Relaxed point defects in Te3Zn3Se2Mg3S (P3m1)

Each is one defect in a periodic cell, named by the atoms that it adds and removes. Nearby atoms may have rearranged, and its site needn't be the most stable one. Unless it was free, the lattice is the bulk crystal's, which may come from another functional.

One interstitial H atom (HMg21S7Se14Te21Zn21, charge +1), loosely relaxed in r2SCAN:
85
Lattice="8.4877 7.3506 0 10.6096 -3.6753 0 4.2438 0 -20.6862" pbc="T T T"
Te 4.248 -0.005 -20.631
Te 8.491 -0.006 -20.631
Te 12.735 -0.008 -20.631
Te 16.972 -0.005 -20.634
Te 10.611 3.668 -20.625
Te 14.853 3.671 -20.636
Te 19.096 3.669 -20.631
Zn 10.615 -1.225 -19.707
Zn 14.857 -1.224 -19.709
Zn 12.737 2.448 -19.712
Zn 8.482 2.452 -19.713
Zn 16.975 2.451 -19.71
Zn 21.221 2.452 -19.715
Zn 14.861 6.126 -19.706
Te 10.613 -1.235 -17.055
Te 14.857 -1.224 -17.057
Te 12.734 2.437 -17.065
Te 8.467 2.452 -17.066
Te 16.964 2.451 -17.058
Te 10.614 6.142 -17.068
Te 14.856 6.132 -17.053
Zn 10.596 1.234 -16.192
Zn 19.106 1.242 -16.19
Zn 12.728 4.899 -16.188
Zn 12.747 -2.434 -16.133
Zn 6.355 1.234 -16.13
Zn 14.853 1.222 -16.14
Zn 16.974 4.906 -16.138
Te 12.749 -2.428 -13.452
Te 14.841 1.213 -13.461
Te 10.529 1.257 -13.535
Te 12.736 4.838 -13.53
Te 8.534 4.948 -13.532
Te 16.969 4.903 -13.487
Te 6.333 1.242 -13.45
Zn 4.238 -0.117 -12.587
Zn 12.611 0.084 -12.596
Zn 17.069 0.083 -12.599
Zn 8.46 -0.002 -12.537
Zn 10.605 3.685 -12.542
Zn 14.867 3.68 -12.535
Zn 19.092 3.708 -12.539
Mg 14.843 -1.217 -10.817
Se 4.238 0.013 -10.1
Se 8.505 -0.004 -10.084
Se 12.729 0.006 -10.111
Se 6.356 3.673 -10.11
Se 10.604 3.677 -10.087
Se 14.845 3.701 -10.082
Se 19.079 3.662 -10.086
Mg 6.379 -1.197 -9.288
Mg 10.62 -1.248 -9.294
Mg 8.486 2.439 -9.297
Mg 12.738 2.465 -9.299
Mg 16.946 2.456 -9.294
Mg 10.592 6.131 -9.298
H 14.889 -1.256 -7.956
S 6.375 -1.242 -6.837
S 10.609 -1.229 -6.843
S 8.51 2.441 -6.844
S 16.99 2.449 -6.843
S 12.734 2.456 -6.846
S 10.605 6.105 -6.846
S 4.263 2.433 -6.603
Mg 8.496 -2.457 -6.15
Mg 12.623 -2.529 -6.11
Mg 6.499 1.148 -6.095
Mg 10.628 1.22 -6.148
Mg 14.862 1.353 -6.112
Mg 8.49 4.882 -6.144
Mg 12.732 4.901 -6.146
Se 8.498 -2.463 -3.58
Se 2.133 1.213 -3.561
Se 10.616 1.215 -3.58
Se 14.864 1.212 -3.563
Se 8.499 4.892 -3.577
Se 12.743 4.885 -3.579
Se 6.381 1.212 -3.548
Mg 10.62 3.666 -2.755
Mg 4.255 -0.023 -2.744
Mg 8.508 -0.018 -2.74
Mg 12.731 -0.003 -2.749
Mg 6.387 3.672 -2.739
Mg 14.865 3.672 -2.744
Mg 19.101 3.663 -2.743

One interstitial H atom (HMg48S16Se32Te48Zn48, charge -1), relaxed in r2SCAN:
193
Lattice="16.9754 0 0 8.4877 14.7011 0 0 0 20.6862" pbc="T T T"
Te 0.012 0.008 -0.001
Te 8.486 0.003 0.045
Te 12.735 0.004 0.045
Te 6.363 3.674 0.034
Te 10.613 3.682 0.031
Te 14.863 3.674 0.033
Te 4.247 7.349 0.045
Te 16.976 7.348 0.045
Te 8.494 7.351 0.031
Te 12.729 7.351 0.031
Te 6.371 11.028 0.044
Te 10.611 11.035 0.032
Te 14.852 11.027 0.045
Te 19.099 11.027 0.052
Zn 4.232 2.445 0.969
Zn 16.99 2.446 0.969
Zn 8.489 2.458 0.975
Zn 12.735 2.459 0.976
Zn 6.374 6.121 0.976
Zn 10.61 6.126 0.986
Zn 14.847 6.121 0.976
Zn 19.098 6.099 0.968
Zn 8.497 9.8 0.975
Zn 12.723 9.799 0.977
Zn 16.971 9.798 0.986
Zn 21.225 9.799 0.986
Zn 10.611 13.491 0.969
Zn 14.829 13.488 0.968
Zn 19.098 13.482 0.986
Zn 23.365 13.49 0.967
Te 4.243 2.45 3.611
Te 8.495 2.457 3.618
Te 12.729 2.462 3.619
Te 16.983 2.451 3.611
Te 6.379 6.127 3.619
Te 10.611 6.126 3.637
Te 14.85 6.129 3.618
Te 19.106 6.12 3.612
Te 8.492 9.797 3.618
Te 12.727 9.795 3.62
Te 16.975 9.799 3.631
Te 21.225 9.803 3.63
Te 10.61 13.482 3.61
Te 14.844 13.476 3.613
Te 19.096 13.479 3.631
Te 23.347 13.488 3.612
Zn 6.371 1.228 4.533
Zn 14.851 1.239 4.542
Zn 4.259 4.9 4.543
Zn 16.973 4.903 4.536
Zn 8.488 12.247 4.536
Zn 12.721 12.242 4.546
Zn 2.124 1.225 4.558
Zn 10.613 1.231 4.558
Zn 8.488 4.896 4.571
Zn 12.736 4.903 4.57
Zn 6.372 8.573 4.558
Zn 10.606 8.578 4.57
Zn 14.846 8.574 4.559
Zn 19.101 8.568 4.552
Zn 16.965 12.253 4.552
Zn 21.228 12.259 4.551
Te 2.124 1.227 7.198
Te 6.376 1.232 7.173
Te 10.615 1.24 7.198
Te 14.843 1.259 7.176
Te 4.278 4.896 7.176
Te 8.482 4.885 7.218
Te 12.754 4.906 7.218
Te 16.97 4.905 7.175
Te 6.375 8.568 7.197
Te 10.598 8.597 7.218
Te 14.842 8.576 7.198
Te 19.103 8.573 7.194
Te 8.488 12.245 7.174
Te 12.71 12.228 7.178
Te 16.969 12.251 7.193
Te 21.22 12.259 7.193
Zn 8.488 0.004 8.115
Zn 12.743 0.012 8.12
Zn 16.947 0.001 8.081
Zn 2.135 3.699 8.082
Zn 10.627 3.691 8.146
Zn 4.249 7.335 8.12
Zn 8.492 7.333 8.146
Zn 16.972 7.347 8.115
Zn 12.71 7.359 8.146
Zn 6.369 11.026 8.115
Zn 14.835 11.031 8.121
Zn 19.096 11.026 8.118
Zn 12.749 14.682 8.08
Zn 6.362 3.649 8.196
Zn 14.879 3.685 8.199
Zn 10.587 11.045 8.203
Se 19.108 3.78 10.515
Se 12.825 14.644 10.512
Se 25.367 14.654 10.514
Se 8.505 0.004 10.581
Se 12.72 0.011 10.584
Se 6.253 3.599 10.639
Se 14.98 3.614 10.641
Se 10.618 3.669 10.605
Se 4.26 7.355 10.584
Se 8.479 7.351 10.605
Se 12.735 7.361 10.605
Se 16.965 7.362 10.581
Se 6.361 11.01 10.581
Se 14.85 11.01 10.585
Se 19.097 11.026 10.587
Se 10.6 11.172 10.644
Mg 8.445 2.466 11.378
Mg 12.795 2.475 11.379
Mg 6.357 6.061 11.379
Mg 10.61 6.126 11.389
Mg 14.862 6.079 11.378
Mg 19.098 6.165 11.394
Mg 8.526 9.834 11.378
Mg 12.677 9.845 11.378
Mg 16.969 9.802 11.393
Mg 21.221 9.794 11.393
Mg 14.89 13.455 11.394
Mg 19.103 13.481 11.393
Mg 23.306 13.455 11.394
Mg 3.97 2.282 11.523
Mg 17.266 2.289 11.525
Mg 10.606 13.821 11.531
H 2.115 1.218 12.242
S 8.513 2.452 13.839
S 12.72 2.456 13.84
S 6.378 6.131 13.84
S 10.61 6.125 13.847
S 14.84 6.144 13.839
S 8.478 9.777 13.839
S 12.731 9.786 13.84
S 4.341 2.5 13.931
S 16.885 2.506 13.932
S 19.096 6.133 13.854
S 16.976 9.806 13.852
S 21.214 9.797 13.852
S 10.606 13.365 13.934
S 14.863 13.471 13.854
S 19.104 13.472 13.852
S 23.335 13.47 13.854
Mg 2.124 1.222 14.198
Mg 6.398 1.235 14.526
Mg 10.618 1.23 14.507
Mg 14.831 1.235 14.526
Mg 4.265 4.914 14.525
Mg 8.49 4.897 14.511
Mg 12.734 4.902 14.51
Mg 16.951 4.92 14.526
Mg 6.367 8.566 14.507
Mg 10.607 8.575 14.511
Mg 14.845 8.579 14.507
Mg 19.093 8.575 14.526
Mg 8.481 12.216 14.527
Mg 12.734 12.224 14.526
Mg 21.223 12.246 14.526
Mg 16.979 12.254 14.527
Se 2.122 1.224 16.943
Se 6.378 1.217 17.111
Se 10.613 1.221 17.096
Se 14.846 1.215 17.111
Se 4.242 4.91 17.111
Se 8.487 4.897 17.094
Se 12.735 4.899 17.094
Se 16.976 4.912 17.111
Se 6.361 8.573 17.096
Se 10.608 8.576 17.094
Se 14.855 8.578 17.095
Se 19.096 8.578 17.109
Se 8.476 12.243 17.112
Se 12.744 12.246 17.111
Se 16.981 12.249 17.109
Se 21.217 12.245 17.109
Mg 0.044 0.022 17.852
Mg 4.203 0.024 17.851
Mg 8.492 0 17.922
Mg 2.121 3.625 17.851
Mg 6.36 3.671 17.904
Mg 10.612 3.674 17.905
Mg 14.86 3.67 17.903
Mg 4.243 7.349 17.922
Mg 8.487 7.348 17.905
Mg 12.731 7.351 17.905
Mg 16.973 7.352 17.922
Mg 6.365 11.021 17.922
Mg 10.611 11.031 17.903
Mg 14.856 11.025 17.922
Mg 19.098 11.024 17.927
Mg 21.22 14.698 17.922
Te 4.235 0.009 20.683
Te 2.125 3.666 20.683
